Relaxed structures from a DFT study of Pt on Mo's site in free-standing monolayer 2H-MoS2

They can include metastable forms and reference structures, such as a clean host or a free molecule. Learned potentials proposed many of the starting structures, and made any amorphous part.

A slab (Mo35PtS72, charge +2), relaxed in r2SCAN+rVV10:
108
Lattice="19.0338 0 0 -9.5169 16.4837 0 0 0 19" pbc="T T F"
S 7.657 15.411 7.736
S 15.894 1.846 7.947
S 6.27 12.741 7.92
S 9.546 12.842 7.947
S 4.65 15.542 7.92
S 6.346 1.841 8.035
S 9.511 1.837 7.999
S 12.681 1.841 7.967
S -1.564 4.597 8.024
S 1.604 4.579 8.049
S 4.768 4.574 8.035
S 7.933 4.58 8.006
S 11.104 4.583 7.985
S 14.281 4.584 7.98
S -3.169 7.326 8.001
S 0.004 7.322 8.019
S 3.174 7.316 8.017
S 6.347 7.317 7.998
S 9.522 7.323 7.984
S 12.692 7.327 7.985
S 4.739 10.046 7.981
S -4.757 10.075 8.001
S -1.593 10.069 8.008
S 1.571 10.058 8.001
S 7.936 10.061 7.966
S 11.111 10.075 7.979
S -6.318 12.83 8.025
S -3.173 12.825 8.019
S -0.021 12.815 8.001
S 3.123 12.792 7.962
S -4.748 15.582 8.049
S -1.594 15.573 8.018
S 1.552 15.564 7.982
S 0.009 1.827 8.129
S 3.18 1.835 8.094
S -7.929 15.578 8.13
Mo 7.861 13.723 9.398
Mo 6.298 16.428 9.396
Mo 12.665 0.003 9.522
Mo 14.282 2.738 9.518
Mo 11.11 2.751 9.542
Mo 9.526 5.499 9.55
Mo 12.693 5.494 9.541
Mo 7.938 8.245 9.541
Mo 11.105 8.244 9.541
Mo 3.162 10.981 9.543
Mo 6.336 10.966 9.521
Mo 9.513 10.999 9.518
Mo 1.574 13.731 9.543
Mo 4.721 13.714 9.487
Mo 6.364 0.01 9.595
Mo 9.518 0.005 9.559
Mo -1.58 2.786 9.588
Mo 4.784 2.761 9.614
Mo 7.946 2.756 9.573
Mo 0.012 5.508 9.593
Mo 3.191 5.505 9.594
Mo 6.36 5.503 9.572
Mo 15.855 5.493 9.558
Mo -1.59 8.24 9.567
Mo 1.587 8.241 9.572
Mo 4.765 8.24 9.558
Mo 14.27 8.238 9.552
Mo -3.175 10.986 9.568
Mo -0.006 10.985 9.562
Mo 12.685 10.983 9.558
Mo -7.894 13.721 9.589
Mo -4.741 13.739 9.593
Mo -1.586 13.737 9.573
Mo 1.608 2.805 9.658
Mo -6.283 16.473 9.658
Pt 0.335 0.192 9.836
S 7.923 15.563 10.92
S 15.861 1.764 11.049
S 6.334 12.828 11.029
S 9.459 12.852 11.05
S 4.761 15.554 11.029
S 9.541 1.839 11.117
S 12.702 1.83 11.086
S -1.606 4.612 11.138
S 7.955 4.593 11.123
S 11.113 4.581 11.102
S 14.268 4.556 11.097
S -3.186 7.325 11.116
S -0.003 7.346 11.137
S 3.187 7.349 11.134
S 6.364 7.343 11.116
S 9.524 7.333 11.102
S 12.683 7.322 11.103
S -4.766 10.061 11.116
S -1.589 10.071 11.124
S 1.588 10.079 11.118
S 4.761 10.08 11.101
S 7.936 10.085 11.086
S 11.08 10.077 11.097
S -6.326 12.786 11.138
S -3.157 12.807 11.138
S 0.007 12.818 11.118
S 3.172 12.82 11.088
S -1.559 15.569 11.135
S 1.593 15.566 11.102
S 6.385 1.845 11.153
S 3.222 1.86 11.199
S 1.612 4.647 11.179
S 4.791 4.606 11.153
S -4.686 15.555 11.18
S -0.002 1.998 11.264
S -7.787 15.482 11.264

A slab (Mo35PtS72, charge +2, net moment 2 μB), relaxed in r2SCAN+rVV10:
108
Lattice="19.0338 0 0 -9.5169 16.4837 0 0 0 19" pbc="T T F"
S 3.183 1.826 7.947
S 6.355 1.836 7.937
S 9.513 1.836 7.938
S 12.665 1.839 7.937
S 15.819 1.847 7.937
S -1.598 4.595 7.928
S 1.586 4.574 7.935
S 4.765 4.576 7.939
S 7.93 4.584 7.939
S 11.092 4.587 7.938
S 14.255 4.593 7.937
S -3.177 7.326 7.938
S 0.002 7.319 7.941
S 3.176 7.317 7.941
S 6.348 7.327 7.938
S 9.513 7.33 7.938
S 12.68 7.331 7.937
S -4.752 10.062 7.939
S -1.579 10.063 7.94
S 1.591 10.065 7.939
S 4.762 10.069 7.941
S 7.936 10.077 7.939
S 11.099 10.074 7.937
S -6.304 12.791 7.94
S -3.148 12.806 7.936
S 0.008 12.813 7.939
S 3.168 12.814 7.94
S 6.328 12.816 7.936
S 9.515 12.842 7.947
S -7.796 15.493 7.904
S -4.698 15.552 7.932
S -1.568 15.565 7.939
S 1.58 15.567 7.938
S 4.723 15.563 7.926
S -0.035 1.827 7.964
S 7.878 15.571 7.959
Pt 0.344 0.025 9.502
Mo 6.371 0.003 9.498
Mo 9.521 0.004 9.498
Mo 12.672 0.005 9.497
Mo 15.781 0.018 9.495
Mo 4.77 2.746 9.498
Mo 1.58 2.763 9.498
Mo 7.932 2.752 9.497
Mo 11.089 2.755 9.497
Mo 14.243 2.762 9.496
Mo 17.382 2.791 9.497
Mo -0.002 5.485 9.497
Mo 3.175 5.482 9.497
Mo 6.346 5.497 9.497
Mo 9.512 5.501 9.497
Mo 12.675 5.504 9.497
Mo 15.849 5.498 9.496
Mo -1.587 8.233 9.497
Mo 1.59 8.233 9.497
Mo 4.764 8.236 9.497
Mo 7.931 8.245 9.497
Mo 11.098 8.247 9.497
Mo 14.271 8.237 9.497
Mo -3.163 10.979 9.497
Mo 0.006 10.981 9.497
Mo 3.174 10.983 9.497
Mo 6.349 10.988 9.497
Mo 9.52 10.998 9.497
Mo 12.694 10.973 9.497
Mo -7.873 13.715 9.498
Mo -4.722 13.722 9.498
Mo -1.573 13.73 9.498
Mo 1.587 13.735 9.498
Mo 4.749 13.737 9.497
Mo 7.891 13.737 9.496
Mo -6.269 16.447 9.499
S -0.034 1.83 11.033
S 3.183 1.827 11.05
S 9.514 12.841 11.047
S 7.884 15.575 11.027
S 6.356 1.836 11.058
S 9.513 1.837 11.057
S 12.665 1.84 11.057
S 15.819 1.847 11.054
S -1.598 4.595 11.065
S 1.586 4.575 11.059
S 4.765 4.576 11.055
S 7.93 4.584 11.056
S 11.092 4.587 11.056
S 14.255 4.592 11.056
S -3.177 7.325 11.055
S 0.002 7.319 11.053
S 3.176 7.317 11.053
S 6.348 7.327 11.056
S 9.513 7.33 11.056
S 12.681 7.33 11.056
S -4.752 10.062 11.055
S -1.579 10.063 11.055
S 1.591 10.064 11.055
S 4.762 10.069 11.054
S 7.936 10.076 11.055
S 11.099 10.073 11.057
S -6.304 12.79 11.056
S -3.148 12.805 11.059
S 0.008 12.813 11.056
S 3.168 12.814 11.055
S 6.329 12.817 11.058
S -7.793 15.491 11.096
S -4.697 15.551 11.064
S -1.567 15.565 11.057
S 1.581 15.567 11.057
S 4.725 15.564 11.067

A slab (Mo35PtS72), relaxed in r2SCAN+rVV10:
108
Lattice="19.0338 0 0 -9.5169 16.4837 0 0 0 19" pbc="T T F"
S 7.747 15.458 7.758
S 12.673 1.834 7.931
S 15.876 1.869 7.919
S 14.276 4.588 7.949
S 4.74 10.053 7.945
S 7.925 10.054 7.931
S 11.113 10.066 7.949
S 3.135 12.798 7.926
S 6.29 12.757 7.884
S 9.556 12.806 7.917
S 4.678 15.55 7.884
S 1.56 15.56 7.945
S 6.338 1.835 8.002
S 9.508 1.831 7.965
S -1.571 4.607 7.981
S 1.6 4.598 8.012
S 4.759 4.571 8.003
S 7.927 4.575 7.973
S 11.101 4.581 7.952
S -3.169 7.331 7.963
S 0.002 7.33 7.983
S 3.171 7.325 7.98
S 6.341 7.316 7.965
S 9.519 7.32 7.952
S 12.692 7.326 7.951
S -4.752 10.072 7.963
S -1.589 10.072 7.968
S 1.573 10.064 7.963
S -6.315 12.818 7.979
S -3.169 12.821 7.983
S -0.015 12.814 7.962
S -4.739 15.57 8.011
S -1.588 15.567 7.98
S 3.169 1.83 8.071
S 0.002 1.859 8.102
S -7.919 15.557 8.106
Mo 7.896 13.717 9.372
Mo 6.316 16.455 9.372
Mo 7.941 2.749 9.537
Mo 11.105 2.747 9.506
Mo 14.264 2.738 9.485
Mo -3.176 5.504 9.521
Mo 6.353 5.5 9.537
Mo 9.522 5.495 9.515
Mo 12.69 5.495 9.507
Mo -1.59 8.247 9.529
Mo 4.76 8.246 9.522
Mo 7.933 8.24 9.506
Mo 11.106 8.238 9.506
Mo 14.273 8.24 9.515
Mo 1.587 8.25 9.534
Mo -6.338 10.979 9.52
Mo -3.17 10.983 9.529
Mo -0.004 10.987 9.523
Mo 3.164 10.986 9.505
Mo 6.332 10.971 9.484
Mo 9.504 10.978 9.484
Mo -1.579 13.732 9.534
Mo 1.58 13.73 9.505
Mo 4.733 13.72 9.452
Mo 11.124 13.653 9.549
Mo 0.005 16.482 9.521
Mo 3.153 16.48 9.484
Mo 6.37 -0.001 9.558
Mo 1.592 2.844 9.626
Mo 4.779 2.758 9.58
Mo 17.394 2.808 9.551
Mo 0.007 5.52 9.557
Mo 3.187 5.518 9.558
Mo -4.736 13.729 9.556
Mo -6.263 16.44 9.624
Pt 0.512 0.304 9.782
S 8.036 15.624 10.807
S 15.843 1.783 11.021
S 3.181 12.825 11.048
S 6.349 12.839 10.995
S 9.466 12.82 11.022
S 4.779 15.56 10.995
S 6.379 1.837 11.114
S 9.538 1.831 11.078
S 12.692 1.821 11.051
S -1.612 4.621 11.106
S 4.782 4.604 11.115
S 7.949 4.588 11.085
S 11.11 4.578 11.065
S 14.266 4.561 11.058
S 1.607 4.671 11.148
S -3.184 7.331 11.078
S 6.356 7.342 11.078
S 9.521 7.33 11.065
S 12.685 7.322 11.067
S -0.005 7.356 11.098
S 3.185 7.36 11.097
S -4.76 10.06 11.078
S -1.586 10.074 11.085
S 1.59 10.086 11.079
S 4.76 10.088 11.063
S 7.923 10.076 11.05
S 11.085 10.07 11.058
S -6.324 12.777 11.106
S -3.151 12.802 11.097
S 0.013 12.817 11.079
S -4.673 15.54 11.146
S -1.552 15.561 11.096
S 1.6 15.561 11.063
S 3.214 1.855 11.156
S -0.016 2.036 11.242
S -7.773 15.454 11.236

A slab (Mo35PtS72, net moment 2 μB), relaxed in r2SCAN+rVV10:
108
Lattice="19.0338 0 0 -9.5169 16.4837 0 0 0 19" pbc="T T F"
S 7.735 15.455 7.749
S 12.675 1.838 7.945
S 15.877 1.868 7.937
S 7.93 10.057 7.946
S 3.136 12.799 7.936
S 6.291 12.762 7.893
S 9.557 12.815 7.938
S 4.681 15.55 7.893
S 6.329 1.832 8.014
S 9.503 1.832 7.974
S -1.575 4.621 7.99
S 1.589 4.583 8.029
S 4.751 4.565 8.015
S 7.922 4.573 7.983
S 11.097 4.581 7.963
S 14.276 4.594 7.961
S -3.169 7.337 7.973
S 0.004 7.33 7.994
S 3.169 7.319 7.99
S 6.339 7.313 7.974
S 9.516 7.32 7.963
S 12.69 7.326 7.963
S -4.747 10.07 7.973
S -1.586 10.073 7.978
S 1.575 10.064 7.971
S 4.742 10.051 7.954
S 11.117 10.066 7.961
S -6.302 12.809 7.99
S -3.167 12.821 7.994
S -0.014 12.815 7.97
S -4.752 15.568 8.028
S -1.594 15.568 7.99
S 1.559 15.564 7.954
S -0.028 1.83 8.14
S 3.154 1.821 8.086
S -7.946 15.544 8.14
Mo 7.888 13.708 9.385
Mo 6.299 16.46 9.384
Mo 9.519 -0.001 9.53
Mo 7.934 2.748 9.547
Mo 11.101 2.748 9.516
Mo 14.265 2.747 9.499
Mo -3.18 5.516 9.534
Mo 6.347 5.497 9.547
Mo 9.517 5.494 9.525
Mo 12.686 5.496 9.518
Mo -4.759 8.241 9.526
Mo 4.759 8.243 9.531
Mo 7.93 8.239 9.516
Mo 11.103 8.238 9.518
Mo -1.588 8.25 9.54
Mo 1.588 8.251 9.544
Mo -6.329 10.971 9.534
Mo -3.166 10.982 9.54
Mo 0 10.989 9.532
Mo 3.165 10.985 9.512
Mo 6.331 10.974 9.494
Mo 9.512 10.979 9.499
Mo -1.577 13.732 9.543
Mo 1.579 13.732 9.512
Mo 4.735 13.723 9.46
Mo 3.153 16.479 9.494
Mo -1.638 2.84 9.576
Mo 1.583 2.827 9.644
Mo 4.768 2.752 9.593
Mo 0.002 5.522 9.571
Mo 3.18 5.512 9.569
Mo -7.876 13.644 9.577
Mo -4.733 13.724 9.571
Mo -6.276 16.44 9.644
Mo -3.153 16.481 9.569
Pt 0.458 0.264 9.823
S 8.008 15.612 10.855
S 15.836 1.776 11.032
S 6.345 12.84 11.006
S 9.457 12.826 11.033
S 4.776 15.558 11.006
S 6.373 1.835 11.125
S 9.533 1.832 11.087
S 12.69 1.823 11.059
S -1.618 4.647 11.132
S 4.776 4.601 11.125
S 7.944 4.586 11.095
S 11.106 4.577 11.075
S 14.264 4.569 11.071
S -3.184 7.34 11.091
S 6.353 7.339 11.087
S 9.517 7.329 11.075
S 12.683 7.322 11.077
S -0.003 7.36 11.11
S 3.183 7.356 11.106
S -4.752 10.055 11.091
S -1.58 10.076 11.096
S 1.592 10.087 11.088
S 4.76 10.086 11.071
S 7.924 10.077 11.059
S 11.089 10.067 11.071
S -6.301 12.758 11.132
S -3.144 12.801 11.109
S 0.016 12.818 11.088
S 3.18 12.825 11.054
S -1.554 15.561 11.106
S 1.598 15.562 11.071
S 3.203 1.849 11.174
S 1.601 4.662 11.16
S -4.678 15.538 11.16
S -0.036 2.026 11.251
S -7.779 15.439 11.251

A slab (Mo35PtS72, net moment 4 μB), relaxed in r2SCAN+rVV10:
108
Lattice="19.0338 0 0 -9.5169 16.4837 0 0 0 19" pbc="T T F"
S 6.356 1.833 7.944
S 9.52 1.832 7.943
S 12.684 1.83 7.944
S -0.02 1.914 7.939
S -1.591 4.625 7.931
S 1.596 4.617 7.935
S 4.766 4.587 7.944
S 7.935 4.581 7.944
S 11.103 4.579 7.944
S 14.272 4.581 7.944
S -3.175 7.336 7.942
S 0.001 7.343 7.942
S 3.175 7.336 7.942
S 6.347 7.328 7.943
S 9.518 7.326 7.944
S 12.688 7.325 7.943
S -4.751 10.065 7.942
S -1.584 10.074 7.941
S 1.583 10.074 7.941
S 4.75 10.067 7.942
S 7.927 10.069 7.944
S 11.104 10.068 7.944
S -6.307 12.793 7.931
S -3.156 12.812 7.942
S 0 12.816 7.941
S 3.155 12.81 7.942
S 6.307 12.798 7.928
S -7.867 15.509 7.938
S 4.72 15.546 7.928
S -4.719 15.556 7.935
S -1.575 15.565 7.941
S 1.577 15.563 7.942
S 3.191 1.842 7.952
S 15.861 1.827 7.956
S 9.513 12.823 7.956
S 7.888 15.544 7.981
Mo 9.518 -0.001 9.5
Pt 0.338 0.193 9.498
Mo 7.938 2.749 9.5
Mo 11.102 2.747 9.5
Mo 14.267 2.749 9.5
Mo -1.616 2.83 9.5
Mo 1.616 2.818 9.499
Mo 4.774 2.756 9.5
Mo -3.177 5.511 9.5
Mo 0.001 5.52 9.5
Mo 3.178 5.512 9.5
Mo 6.35 5.499 9.5
Mo 9.519 5.495 9.5
Mo 12.688 5.496 9.5
Mo -4.759 8.241 9.5
Mo -1.587 8.25 9.5
Mo 1.588 8.25 9.5
Mo 4.759 8.243 9.5
Mo 7.931 8.241 9.5
Mo 11.104 8.239 9.5
Mo -6.333 10.976 9.5
Mo -3.166 10.983 9.5
Mo -0.001 10.988 9.5
Mo 3.165 10.983 9.5
Mo 6.33 10.978 9.5
Mo 9.515 10.98 9.5
Mo -7.874 13.67 9.5
Mo -4.735 13.724 9.5
Mo -1.578 13.733 9.5
Mo 1.577 13.732 9.5
Mo 4.735 13.723 9.5
Mo 7.869 13.678 9.5
Mo -6.267 16.472 9.499
Mo -3.153 16.479 9.5
Mo 3.156 16.476 9.5
Mo 6.262 16.458 9.5
S 3.191 1.842 11.047
S 15.861 1.826 11.044
S 9.513 12.822 11.044
S 7.89 15.545 11.018
S 6.356 1.834 11.055
S 9.52 1.832 11.057
S 12.684 1.83 11.056
S -0.02 1.913 11.059
S -1.591 4.625 11.069
S 1.595 4.616 11.065
S 4.766 4.587 11.055
S 7.935 4.581 11.056
S 11.103 4.579 11.056
S 14.271 4.581 11.056
S -3.175 7.336 11.058
S 0.001 7.343 11.058
S 3.175 7.336 11.058
S 6.347 7.328 11.057
S 9.518 7.326 11.056
S 12.688 7.325 11.057
S -4.751 10.065 11.058
S -1.584 10.074 11.059
S 1.583 10.074 11.059
S 4.75 10.067 11.058
S 7.927 10.069 11.056
S 11.104 10.068 11.056
S -6.307 12.793 11.069
S -3.156 12.812 11.058
S 0 12.816 11.059
S 3.155 12.81 11.058
S 6.308 12.798 11.072
S -7.868 15.51 11.06
S 4.72 15.546 11.072
S -4.72 15.556 11.065
S -1.575 15.565 11.058
S 1.577 15.563 11.058

A slab (Mo35PtS72, charge +1, net moment 1 μB), relaxed in r2SCAN+rVV10:
108
Lattice="19.0338 0 0 -9.5169 16.4837 0 0 0 19" pbc="T T F"
S 7.71 15.415 7.731
S 12.694 1.834 7.938
S 15.918 1.845 7.928
S 4.737 10.048 7.947
S 7.927 10.043 7.933
S 11.117 10.056 7.948
S 6.279 12.739 7.882
S 3.128 12.797 7.93
S 9.546 12.793 7.915
S 4.673 15.54 7.89
S 6.336 1.84 8.002
S 9.513 1.832 7.967
S -1.562 4.615 7.997
S 1.61 4.617 8.018
S 4.765 4.577 8.003
S 7.934 4.573 7.974
S 11.11 4.574 7.954
S 14.29 4.577 7.951
S -3.168 7.333 7.968
S 0.004 7.341 7.986
S 3.174 7.331 7.983
S 6.345 7.312 7.966
S 9.524 7.311 7.953
S 12.697 7.318 7.953
S -4.757 10.075 7.965
S -1.596 10.08 7.973
S 1.569 10.07 7.966
S -6.329 12.825 7.978
S -3.185 12.831 7.985
S -0.023 12.821 7.966
S -4.777 15.584 8.012
S -1.603 15.575 7.983
S 1.558 15.565 7.95
S 3.166 1.844 8.066
S 0.029 1.911 8.083
S -8.009 15.581 8.121
Mo 7.883 13.677 9.377
Mo 6.33 16.414 9.365
Mo 9.516 0.002 9.525
Mo 7.944 2.749 9.538
Mo 11.116 2.743 9.51
Mo 14.294 2.731 9.49
Mo -3.177 5.504 9.526
Mo 6.359 5.498 9.539
Mo 9.529 5.489 9.517
Mo 12.699 5.485 9.51
Mo 4.764 8.245 9.525
Mo 7.937 8.232 9.508
Mo 11.109 8.23 9.508
Mo 14.272 8.24 9.518
Mo -1.591 8.254 9.534
Mo 1.587 8.257 9.539
Mo -3.18 10.991 9.531
Mo -0.009 10.995 9.527
Mo 3.162 10.986 9.509
Mo 6.331 10.961 9.487
Mo 9.509 10.966 9.486
Mo 12.688 10.98 9.523
Mo -1.592 13.74 9.536
Mo 1.574 13.733 9.509
Mo 4.731 13.712 9.455
Mo 11.113 13.665 9.549
Mo 3.159 16.481 9.49
Mo 6.347 0.007 9.557
Mo -1.567 2.807 9.566
Mo 4.777 2.764 9.581
Mo 1.608 2.854 9.633
Mo 0.014 5.537 9.564
Mo 3.196 5.527 9.563
Mo -4.761 13.741 9.555
Mo -6.312 16.469 9.616
Pt 0.355 0.333 9.796
S 7.989 15.569 10.856
S 15.88 1.758 11.017
S 6.337 12.82 11.003
S 9.459 12.805 11.023
S 4.781 15.551 10.996
S 6.376 1.84 11.115
S 9.541 1.833 11.081
S 12.711 1.821 11.054
S -1.606 4.638 11.107
S 4.79 4.608 11.12
S 7.955 4.584 11.089
S 11.118 4.572 11.069
S 14.277 4.552 11.064
S -3.185 7.336 11.083
S 6.361 7.338 11.082
S 9.526 7.322 11.068
S 12.689 7.314 11.069
S -0.004 7.37 11.107
S 3.189 7.367 11.102
S -4.766 10.063 11.081
S -1.593 10.084 11.089
S 1.586 10.093 11.084
S 4.759 10.083 11.068
S 7.927 10.066 11.052
S 11.088 10.061 11.061
S -6.337 12.785 11.109
S -3.169 12.815 11.097
S 0.002 12.825 11.082
S 3.175 12.824 11.052
S -4.716 15.557 11.138
S -1.57 15.569 11.096
S 1.596 15.565 11.066
S 3.213 1.86 11.161
S 1.619 4.69 11.154
S -7.85 15.491 11.201
S 0.004 2.084 11.269

A slab (Mo35PtS72, charge +1, net moment 3 μB), relaxed in r2SCAN+rVV10:
108
Lattice="19.0338 0 0 -9.5169 16.4837 0 0 0 19" pbc="T T F"
S 6.341 1.832 7.942
S 9.511 1.832 7.937
S 12.676 1.836 7.935
S 15.843 1.847 7.94
S -1.598 4.627 7.931
S 1.588 4.606 7.94
S 4.758 4.575 7.942
S 7.927 4.576 7.939
S 11.095 4.578 7.937
S 14.263 4.59 7.937
S -3.177 7.338 7.937
S 0.001 7.34 7.94
S 3.175 7.331 7.94
S 6.342 7.32 7.937
S 9.513 7.319 7.937
S 12.685 7.323 7.937
S -4.75 10.063 7.937
S -1.582 10.075 7.938
S 1.588 10.076 7.937
S 4.758 10.069 7.936
S 7.928 10.059 7.935
S 11.107 10.056 7.937
S -6.309 12.786 7.931
S -3.159 12.814 7.941
S 0.004 12.821 7.937
S 3.169 12.818 7.936
S 6.331 12.808 7.921
S 9.522 12.795 7.94
S -4.734 15.555 7.94
S -1.581 15.567 7.94
S 1.583 15.569 7.936
S 4.741 15.562 7.921
S 7.909 15.555 7.944
S 3.165 1.827 7.961
S -0.037 1.909 7.956
S -7.883 15.497 7.957
Mo 6.353 -0.001 9.5
Mo 9.518 0.002 9.495
Mo 12.683 0.001 9.492
Mo 15.809 0.007 9.482
Pt 0.354 0.205 9.537
Mo 4.76 2.748 9.503
Mo 7.928 2.746 9.497
Mo 11.094 2.748 9.494
Mo 1.574 2.807 9.51
Mo 14.255 2.758 9.493
Mo 17.389 2.829 9.504
Mo -3.185 5.514 9.497
Mo -0.002 5.517 9.501
Mo 3.177 5.502 9.5
Mo 6.342 5.492 9.496
Mo 9.512 5.491 9.494
Mo 12.68 5.497 9.495
Mo -1.588 8.249 9.497
Mo 1.589 8.249 9.497
Mo 4.761 8.241 9.495
Mo 7.927 8.232 9.494
Mo 11.101 8.232 9.495
Mo 14.273 8.24 9.496
Mo -6.333 10.967 9.498
Mo -3.167 10.983 9.497
Mo 0.004 10.991 9.496
Mo 3.174 10.988 9.493
Mo 6.343 10.983 9.491
Mo 9.517 10.965 9.493
Mo 11.145 13.643 9.504
Mo -4.74 13.723 9.501
Mo -1.578 13.734 9.497
Mo 1.587 13.738 9.493
Mo 4.758 13.736 9.489
Mo 7.912 13.687 9.482
Mo -6.299 16.442 9.51
S 15.837 1.837 11.046
S 3.173 12.821 11.047
S 9.51 12.795 11.046
S 7.949 15.578 10.989
S 3.172 1.831 11.055
S 6.347 1.833 11.057
S 9.514 1.832 11.053
S 12.676 1.834 11.05
S -0.036 1.936 11.079
S -1.603 4.631 11.071
S 1.591 4.617 11.067
S 4.761 4.58 11.057
S 7.929 4.577 11.053
S 11.096 4.578 11.051
S 14.261 4.588 11.053
S -3.178 7.339 11.056
S 0.001 7.345 11.056
S 3.177 7.335 11.054
S 6.344 7.322 11.053
S 9.513 7.319 11.051
S 12.684 7.322 11.053
S -4.75 10.061 11.056
S -1.581 10.076 11.055
S 1.59 10.079 11.053
S 4.76 10.073 11.051
S 7.926 10.06 11.05
S 11.104 10.055 11.053
S -6.307 12.779 11.071
S -3.156 12.811 11.056
S 0.007 12.821 11.053
S 6.337 12.816 11.053
S -7.859 15.484 11.078
S -4.723 15.552 11.067
S -1.576 15.567 11.054
S 1.587 15.569 11.051
S 4.751 15.562 11.053

A slab (Mo35PtS72, charge +1, net moment 1 μB), relaxed in r2SCAN+rVV10:
108
Lattice="19.0338 0 0 -9.5169 16.4837 0 0 0 19" pbc="T T F"
S 6.341 1.833 7.947
S 9.51 1.833 7.934
S 12.673 1.837 7.925
S 15.848 1.861 7.925
S -1.591 4.619 7.936
S 1.59 4.601 7.948
S 4.759 4.574 7.946
S 7.928 4.576 7.937
S 11.097 4.58 7.933
S 14.265 4.591 7.933
S -3.176 7.335 7.936
S 0 7.337 7.941
S 3.174 7.329 7.938
S 6.343 7.318 7.932
S 9.516 7.318 7.932
S 12.687 7.324 7.933
S -4.752 10.066 7.937
S -1.585 10.074 7.937
S 1.584 10.073 7.932
S 4.754 10.064 7.925
S 7.929 10.055 7.923
S 11.109 10.058 7.934
S -6.311 12.795 7.939
S -3.163 12.816 7.943
S -0.002 12.819 7.933
S 3.161 12.814 7.921
S 6.319 12.795 7.894
S 9.536 12.795 7.929
S 7.856 15.528 7.874
S -1.583 15.568 7.94
S 1.577 15.568 7.927
S 4.725 15.559 7.896
S 3.166 1.827 7.981
S -0.027 1.883 7.992
S -7.9 15.514 7.994
S -4.739 15.56 7.95
Mo 15.809 0.006 9.441
Mo 7.904 13.683 9.447
Mo 6.358 0 9.505
Mo 9.52 0.002 9.491
Mo 12.682 0 9.478
Mo 7.931 2.747 9.497
Mo 11.096 2.748 9.488
Mo 1.582 2.816 9.533
Mo 4.766 2.751 9.512
Mo 14.255 2.755 9.484
Mo 17.388 2.822 9.509
Mo -3.183 5.511 9.496
Mo 0.001 5.516 9.506
Mo 3.179 5.506 9.503
Mo 6.345 5.494 9.496
Mo 9.514 5.492 9.491
Mo 12.682 5.497 9.491
Mo -1.588 8.248 9.496
Mo 1.589 8.249 9.495
Mo 4.762 8.242 9.489
Mo 7.928 8.234 9.487
Mo 11.102 8.233 9.491
Mo 14.272 8.24 9.494
Mo -6.336 10.971 9.498
Mo -3.168 10.984 9.497
Mo 0.002 10.99 9.492
Mo 3.172 10.988 9.483
Mo 6.341 10.98 9.476
Mo 9.513 10.966 9.485
Mo 11.141 13.647 9.511
Mo -4.74 13.727 9.508
Mo -1.578 13.735 9.496
Mo 1.586 13.737 9.484
Mo 4.754 13.733 9.467
Mo -6.289 16.446 9.535
Pt 0.384 0.219 9.621
S 8.011 15.607 10.881
S 12.678 1.829 11.041
S 15.837 1.827 11.033
S 11.098 4.577 11.047
S 14.261 4.582 11.048
S 6.346 7.327 11.049
S 9.513 7.321 11.047
S 1.592 10.081 11.048
S 4.761 10.077 11.041
S 7.923 10.063 11.041
S 11.098 10.058 11.049
S 0.01 12.821 11.049
S 3.176 12.822 11.035
S 6.336 12.82 11.03
S 9.501 12.799 11.035
S 1.592 15.568 11.042
S 4.762 15.562 11.028
S 3.187 1.841 11.074
S 6.356 1.835 11.062
S 9.519 1.832 11.05
S -0.021 1.969 11.12
S -1.603 4.626 11.072
S 1.597 4.633 11.078
S 4.767 4.587 11.061
S 7.933 4.58 11.052
S -3.179 7.336 11.054
S 0.001 7.347 11.057
S 3.18 7.342 11.053
S 12.684 7.322 11.051
S -4.752 10.062 11.055
S -1.581 10.076 11.053
S -6.31 12.781 11.074
S -3.153 12.81 11.058
S -7.82 15.478 11.126
S -4.707 15.551 11.08
S -1.569 15.566 11.055
